Relaxed structures: R-3m RbLaO2(10-14) on Pm-3m SrTiO3(100)

1 cell of RbLaO2(10-14) on 2 of SrTiO3(100), with [1-210] along [010]; the film is strained by +4.8% and +0.2% in the plane and −1.6% along its normal. The learned potential PET-MAD placed the film on the substrate, for up to three pairs of terminations. DFT then relaxed up to 6 Å on each side of the interface, with the rest of the substrate held and the rest of the film rigid, and the same atoms of each slab alone.

The interface (7 La, 44 O, 7 Rb, 10 Sr and 10 Ti atoms), relaxed in r2SCAN+rVV10:
78
Lattice="3.902 0 0 0 7.804 0 0 0 50.4" pbc="T T F"
O 1.948 1.948 7.468
O 1.948 5.85 7.468
Sr 0.004 0.002 7.677
Sr 0.004 3.904 7.677
O 3.901 1.949 9.414
Ti 1.952 1.952 9.369
O 1.95 3.9 9.414
Ti 1.952 5.854 9.369
O 3.901 5.851 9.414
O 1.95 7.802 9.414
Sr 0.002 0.001 11.422
O 1.95 1.949 11.38
Sr 0.002 3.903 11.422
O 1.95 5.851 11.38
O 1.951 0 13.315
O 0 1.951 13.315
Ti 1.951 1.951 13.315
O 1.951 3.902 13.315
O 0 5.853 13.315
Ti 1.951 5.853 13.315
Sr 0 0 15.266
O 1.951 1.951 15.266
Sr 0 3.902 15.266
O 1.951 5.853 15.266
O 1.951 0 17.217
O 0 1.951 17.217
Ti 1.951 1.951 17.217
O 1.951 3.902 17.217
O 0 5.853 17.217
Ti 1.951 5.853 17.217
Sr 0 0 19.168
O 1.951 1.951 19.168
Sr 0 3.902 19.168
O 1.951 5.853 19.168
O 1.953 0.006 21.138
O 0.001 1.951 21.126
Ti 1.948 1.953 21.115
O 1.953 3.899 21.084
Ti 1.945 5.841 21.121
O 0.002 5.855 21.108
O 1.953 5.8 23.048
Sr 3.899 7.783 23.025
O 1.952 2.017 23.078
Sr 3.899 3.902 23.056
O 1.952 0.017 24.887
O 0.001 1.883 25.048
Ti 1.948 1.949 25.02
O 1.952 3.894 25.047
Ti 1.948 5.795 25.037
O 0.002 5.919 24.974
La 3.901 7.772 26.766
O 1.952 6.141 26.918
O 1.951 1.641 27.046
Rb 0 3.899 27.082
O 0.001 0.159 29.206
La 1.951 1.674 29.531
Rb 1.948 5.619 29.581
O 0.002 3.206 29.826
O 1.953 1.833 31.953
La 0.001 3.412 32.188
Rb 0 7.318 32.191
O 1.95 4.994 32.425
O 0.002 3.618 34.597
Rb 1.951 1.298 34.836
La 1.952 5.197 34.833
O 3.901 6.778 35.069
O 1.953 5.402 37.241
Rb 0 3.083 37.48
La 0.001 6.981 37.477
O 1.95 0.759 37.713
O 0.003 7.161 39.895
Rb 1.954 4.877 40.093
La 1.949 0.889 40.159
O 3.901 2.498 40.384
O 1.952 1.109 42.488
La 3.899 2.787 42.657
O 1.945 4.173 42.772
Rb 0.006 6.641 42.948

The strained slab of R-3m RbLaO2(10-14) alone (7 La, 14 O and 7 Rb atoms), relaxed in r2SCAN+rVV10:
28
Lattice="3.902 0 0 0 7.804 0 0 0 30.24" pbc="T T F"
Rb 0.004 3.737 7.047
O 1.953 6.199 7.175
La 0.003 7.592 7.292
O 1.952 1.441 7.451
O 0.003 0.056 9.563
La 1.954 1.669 9.799
Rb 1.955 5.517 9.865
O 0.004 3.199 10.045
O 1.956 1.81 12.239
La 0.003 3.39 12.475
Rb 0.002 7.295 12.478
O 1.952 4.971 12.711
O 0.005 3.595 14.883
Rb 1.953 1.276 15.122
La 1.954 5.174 15.119
O 0.001 6.756 15.355
O 1.956 5.379 17.527
Rb 0.002 3.06 17.766
La 0.003 6.958 17.763
O 1.952 0.736 17.999
O 0.005 7.138 20.181
La 1.951 0.867 20.446
Rb 1.956 4.854 20.379
O 0.001 2.475 20.67
O 1.954 1.086 22.774
La 3.901 2.764 22.944
O 1.947 4.15 23.058
Rb 0.008 6.618 23.235

The interface (7 La, 44 O, 7 Rb, 10 Sr and 10 Ti atoms), relaxed in r2SCAN+rVV10:
78
Lattice="3.902 0 0 0 7.804 0 0 0 50.4" pbc="T T F"
O 1.989 0.035 7.191
O 0.046 1.979 7.197
O 1.989 3.937 7.191
O 0.046 5.881 7.197
Ti 1.89 1.905 7.285
Ti 1.89 5.806 7.285
Sr 3.867 3.886 9.025
Sr 3.867 7.787 9.025
O 1.97 1.957 9.126
O 1.97 5.859 9.126
O 1.979 0.001 11.076
Ti 1.908 1.948 11.093
O 0.022 1.952 11.076
O 1.979 3.902 11.076
Ti 1.908 5.85 11.093
O 0.022 5.854 11.076
Sr 0 0 13.015
O 1.951 1.951 13.015
Sr 0 3.902 13.015
O 1.951 5.853 13.015
O 1.951 0 14.966
O 0 1.951 14.966
Ti 1.951 1.951 14.966
O 1.951 3.902 14.966
O 0 5.853 14.966
Ti 1.951 5.853 14.966
Sr 0 0 16.917
O 1.951 1.951 16.917
Sr 0 3.902 16.917
O 1.951 5.853 16.917
O 1.951 0 18.868
O 0 1.951 18.868
Ti 1.951 1.951 18.868
O 1.951 3.902 18.868
O 0 5.853 18.868
Ti 1.951 5.853 18.868
O 1.952 1.944 20.824
Sr 0 3.921 20.788
O 1.952 5.862 20.799
Sr 3.902 7.78 20.786
O 1.953 3.892 22.747
O 0.001 5.845 22.74
O 1.952 0.01 22.787
O 0.002 1.954 22.792
Ti 1.948 1.951 22.772
Ti 1.95 5.839 22.81
Sr 3.901 3.889 24.596
Sr 0 7.793 24.557
O 1.952 5.818 24.694
O 1.952 2.002 24.769
O 0.002 0.391 27.028
La 1.951 1.864 27.185
O 0.002 3.508 27.297
Rb 1.969 5.863 27.331
O 1.953 2.143 29.596
La 0.004 3.68 29.802
Rb 3.896 7.602 29.852
O 1.951 5.23 30.074
O 0.004 3.855 32.223
Rb 1.953 1.536 32.462
La 1.954 5.434 32.459
O 0.001 7.016 32.695
O 1.955 5.64 34.867
Rb 0.002 3.32 35.106
La 0.003 7.219 35.103
O 1.952 0.996 35.339
O 0.004 7.424 37.511
La 1.954 1.199 37.747
Rb 1.953 5.105 37.75
O 0.001 2.781 37.983
O 1.956 1.379 40.165
La 3.901 2.911 40.43
Rb 0.005 6.899 40.363
O 1.952 4.52 40.654
O 0.003 3.131 42.758
La 1.95 4.809 42.928
O 3.897 6.195 43.042
Rb 1.959 0.859 43.219
